Relaxed surfaces of CuBBe3S5 (C2221)

Miller indices refer to the conventional cell with roughly a = 23.6 Å, b = 4.9 Å, c = 4.9 Å. A slab's termination, or an adsorbate's site, needn't be the most stable one. Unless it was free, the lattice is the bulk crystal's, which may come from another functional.

A (011) slab (12 B, 36 Be, 12 Cu and 60 S atoms), relaxed in r2SCAN:
120
Lattice="6.9565 0 0 0 23.6283 0 0 0 23.2322" pbc="T T F"
S 6.954 18.71 6.814
S 3.499 14.069 6.867
S 3.679 9.487 7.146
S 0.228 4.703 7.153
S 3.243 4.704 7.15
S 6.752 9.506 7.171
S 3.502 23.591 7.176
S 6.939 23.467 7.27
S 6.942 14.38 7.423
S 3.481 18.948 7.468
Cu 5.213 3.829 7.551
Cu 1.736 8.552 7.567
B 1.737 3.826 7.699
B 5.214 8.634 7.652
Be 5.139 13.346 7.726
Be 1.816 13.405 7.675
Be 1.604 18.008 7.722
Be 5.352 18.003 7.724
Be 1.799 22.628 7.692
Be 5.164 22.588 7.688
S 5.217 7.063 8.637
S 1.733 2.309 8.768
Cu 3.477 15.187 8.837
Cu 6.954 19.776 8.825
Be 3.495 1.11 8.94
Be 6.93 1.114 8.93
Be 0.002 5.872 8.881
Be 3.475 5.869 8.881
Be 0.013 10.626 8.948
Be 3.455 10.595 8.929
S 1.758 11.831 8.975
S 5.21 2.3 9.145
S 5.185 11.803 9.103
B 6.954 15.383 9.064
S 1.594 16.488 9.106
S 5.359 16.488 9.113
B 3.476 20.023 9.063
S 1.856 21.105 9.064
S 5.097 21.109 9.089
S 1.74 7.033 9.176
S 3.682 4.679 10.649
S 6.749 4.683 10.648
Cu 5.21 8.192 10.639
S 3.473 18.858 10.645
B 5.218 3.486 10.708
Cu 1.735 3.553 10.665
B 1.735 8.215 10.722
S 0.16 9.368 10.682
S 3.308 9.377 10.688
S 0.004 14.199 10.653
S 0.041 23.573 10.709
Be 1.729 12.975 10.788
Be 5.219 13.006 10.816
Be 1.722 22.323 10.798
Be 5.229 22.372 10.804
S 3.432 23.554 10.757
S 3.469 14.182 10.922
Be 1.751 17.661 10.851
Be 5.197 17.662 10.853
S 6.953 18.844 10.962
S 5.218 2.368 12.311
S 1.734 7.03 12.271
Be 0.001 1.161 12.444
Be 3.468 1.191 12.416
Be 3.49 5.848 12.379
Be 6.936 5.847 12.382
Be 0.009 10.509 12.434
Be 3.458 10.558 12.428
S 5.255 11.74 12.475
S 1.69 11.758 12.523
B 3.469 15.3 12.525
B 6.952 20.029 12.51
S 5.379 21.191 12.544
S 1.727 2.384 12.579
S 5.214 7.043 12.587
Cu 6.952 15.367 12.567
S 1.939 16.497 12.584
S 5.006 16.493 12.583
Cu 3.477 20.006 12.594
S 1.571 21.183 12.55
S 0.137 4.674 14.126
S 3.328 4.674 14.119
S 3.59 9.295 14.143
S 3.477 14.114 14.088
S 6.947 18.847 14.056
S 3.502 23.617 14.13
B 1.733 3.569 14.168
B 5.211 8.208 14.17
S 6.831 9.291 14.168
S 6.929 0.016 14.257
Be 1.757 12.928 14.302
Be 5.192 12.925 14.293
Be 1.718 22.44 14.284
Be 5.232 22.409 14.303
Cu 5.21 3.372 14.395
Cu 1.733 7.962 14.407
Be 1.729 17.686 14.351
Be 5.212 17.683 14.352
S 6.954 14.123 14.464
S 3.47 18.877 14.595
Be 3.548 1.531 15.506
Be 0.126 6.194 15.51
Be 3.335 6.189 15.508
Be 3.523 10.774 15.544
Be 6.888 10.814 15.54
B 6.95 15.64 15.534
Be 6.871 1.591 15.557
B 3.473 20.448 15.58
Cu 3.474 15.643 15.681
Cu 6.951 20.366 15.666
S 1.745 2.565 15.809
S 5.206 7.134 15.765
S 1.748 11.653 15.963
S 5.185 11.776 16.056
S 1.503 16.517 16.08
S 5.444 16.519 16.082
S 1.935 21.32 16.061
S 5.008 21.301 16.086
S 5.188 2.255 16.365
S 1.733 6.895 16.418

A (510) slab (6 B, 18 Be, 6 Cu and 30 S atoms), relaxed in r2SCAN:
60
Lattice="4.9173 0 0 0 17.056 0 0 0 22.8534" pbc="T T F"
S 0.928 12.371 6.824
S 1.404 8.997 6.93
S 1.175 15.435 7.15
S 1.158 1.837 7.167
S 1.371 5.242 7.24
Cu 0.266 7.174 7.471
Be 0.307 10.515 7.531
Be 0.229 0.148 7.611
B 0.268 13.862 7.59
Be 0.272 3.615 7.673
Be 2.32 8.691 8.737
Cu 2.306 12.111 8.666
S 3.507 3.68 8.808
B 2.398 5.326 8.83
S 3.752 13.86 8.785
S 3.629 0.196 8.913
Be 2.384 1.92 8.857
S 3.496 6.926 8.894
Be 2.46 15.531 8.873
S 3.743 10.346 8.951
S 1.329 5.353 10.487
Be 4.843 6.948 10.544
S 1.033 8.766 10.478
Cu 4.863 3.566 10.584
B 4.839 10.349 10.561
S 1.072 11.959 10.569
Be 4.878 13.719 10.589
S 1.184 15.424 10.596
Be 4.877 0.142 10.661
S 1.288 1.76 10.686
S 3.746 10.368 12.168
Be 2.418 11.986 12.192
S 3.53 0.169 12.284
B 2.381 1.779 12.293
Be 2.385 5.18 12.309
Cu 2.404 8.562 12.269
S 3.643 13.761 12.257
Be 2.42 15.465 12.265
S 3.492 3.362 12.375
S 3.788 6.775 12.366
S 1.284 1.782 13.902
S 1.17 11.933 13.941
S 1.037 5.202 13.959
B 4.857 6.802 14.023
S 1.048 8.448 14.045
Be 4.842 10.208 13.996
Be 0.001 13.653 13.98
Be 4.778 3.437 14.116
S 1.293 15.324 14.069
Cu 4.764 0.017 14.188
Be 2.731 8.514 15.18
Be 2.687 11.98 15.243
Be 2.766 1.613 15.323
B 2.726 15.322 15.264
Cu 2.725 4.954 15.382
S 3.83 6.886 15.614
S 3.617 10.291 15.686
S 3.633 13.749 15.703
S 3.863 3.131 15.924
S 3.387 16.813 16.029

A (111) slab (6 B, 18 Be, 6 Cu and 30 S atoms), relaxed in r2SCAN with the first 22 atoms held:
60
Lattice="6.9565 0 0 1.7403 11.9415 0 0 0 24.1333" pbc="T T F"
S 1.725 1.339 10.181
Be 3.473 4.833 10.536
Be 6.952 4.828 10.535
S 1.732 6.028 10.511
S 5.215 5.97 10.904
Be 3.473 9.499 11.223
Be 6.952 9.454 11.216
S 1.693 10.669 11.437
S 5.254 10.681 11.355
B 1.733 2.242 11.912
Cu 5.211 2.286 11.919
S 3.274 3.41 12.081
S 7.149 3.409 12.087
Cu 1.733 6.869 12.593
B 5.211 6.914 12.6
S 3.63 8.048 12.758
S 6.792 8.045 12.775
S 1.741 0.879 13.31
Be 1.733 11.643 13.296
Be 5.211 11.597 13.289
S 5.201 0.833 13.622
S 5.207 5.522 13.952
S 5.211 6.58 6.718
S 1.736 6.596 7.399
Be 3.642 5.725 7.525
Be 6.782 5.729 7.526
S 5.196 11.141 7.936
S 1.758 11.28 7.887
Be 3.421 10.202 8.211
Be 7.011 10.241 8.229
S 3.658 3.908 8.539
S 6.762 3.91 8.539
Cu 1.732 2.952 8.751
B 5.211 2.977 8.905
Cu 5.212 7.202 8.931
B 1.734 7.434 9.153
S 3.351 8.502 9.327
S 7.075 8.504 9.308
Be 0.032 0.147 9.845
Be 3.424 0.154 9.815
S 5.203 1.411 9.805
Be 3.494 4.29 14.096
Be 6.922 4.292 14.093
S 1.729 5.45 14.411
Be 3.484 8.978 14.748
Be 6.94 9.023 14.733
S 1.765 10.186 14.76
S 5.183 10.189 14.874
B 5.208 1.901 15.422
Cu 1.731 1.668 15.602
S 3.639 2.945 15.584
S 6.778 2.942 15.575
B 1.731 6.824 15.664
Cu 5.21 6.749 15.789
S 3.258 7.589 16.308
S 7.159 7.618 16.284
Be 1.8 11.565 16.353
Be 5.134 11.608 16.394
S 5.217 0.545 16.808
S 1.71 0.142 17.293
